Relaxed point defects in Hf2CuGe4 (Cmcm)

Each is one defect in a periodic cell, named by the atoms that it adds and removes. Nearby atoms may have rearranged, and its site needn't be the most stable one. Unless it was free, the lattice is the bulk crystal's, which may come from another functional.

Sn in place of one Ge atom (Cu10Ge39Hf20Sn), relaxed in r2SCAN:
70
Lattice="1.8875 -16.6142 0 1.8875 16.6142 -7.5089 5.6625 16.6142 3.7544" pbc="T T T"
Hf 3.732 1.547 -6.566
Ge 3.784 6.732 -6.569
Hf 3.775 10.706 -6.572
Ge 1.886 12.841 -6.571
Ge 3.773 15.708 -6.571
Hf 3.772 -1.601 -4.693
Hf 1.886 5.916 -4.691
Cu 3.773 8.321 -4.699
Ge 1.889 9.896 -4.695
Ge 5.663 9.891 -4.694
Ge 3.774 12.849 -4.692
Ge 7.549 12.848 -4.692
Hf 5.662 15.012 -4.695
Ge 3.777 17.505 -4.702
Cu 5.664 24.93 -4.694
Ge 3.736 3.772 -4.631
Hf 5.666 5.956 -4.639
Ge 5.724 20.383 -4.649
Ge 3.772 -3.773 -2.816
Ge 1.885 -0.903 -2.812
Hf 3.776 1.586 -2.816
Ge 1.865 3.764 -2.804
Ge 5.688 3.764 -2.83
Ge 3.775 6.754 -2.816
Cu 1.881 8.322 -2.821
Cu 5.668 8.322 -2.81
Hf 3.775 10.709 -2.818
Hf 7.551 10.708 -2.817
Ge 5.66 12.84 -2.817
Ge 3.775 15.711 -2.82
Ge 7.546 15.698 -2.813
Hf 5.666 18.202 -2.817
Ge 7.568 20.369 -2.794
Ge 5.672 23.357 -2.806
Cu 7.555 24.927 -2.815
Ge 3.818 3.772 -1
Hf 1.883 5.957 -0.989
Cu 1.885 -8.298 -0.938
Ge 3.775 -6.722 -0.938
Ge 1.888 -3.764 -0.938
Hf 3.776 -1.601 -0.94
Ge 1.889 0.89 -0.928
Ge 5.676 0.879 -0.948
Hf 5.664 5.915 -0.938
Cu 3.777 8.322 -0.932
Cu 7.55 8.326 -0.939
Ge 5.661 9.897 -0.936
Ge 3.774 12.849 -0.938
Ge 7.55 12.849 -0.937
Hf 5.661 15.011 -0.938
Ge 7.54 17.493 -0.928
Ge 5.665 20.384 -0.938
Cu 3.775 -8.303 0.938
Ge 3.772 -3.774 0.938
Ge 5.663 -0.916 0.935
Hf 3.821 1.547 0.935
Sn 1.889 3.763 0.938
Ge 5.647 3.755 0.916
Ge 3.765 6.732 0.937
Ge 7.539 6.743 0.929
Cu 5.657 8.313 0.938
Hf 3.776 10.706 0.938
Hf 7.549 10.708 0.938
Ge 5.66 12.841 0.937
Hf 5.661 18.202 0.94
Ge 5.665 0.868 2.816
Ge 7.492 3.77 2.772
Hf 5.663 5.917 2.817
Ge 5.662 9.89 2.816
Hf 5.661 15.011 2.817
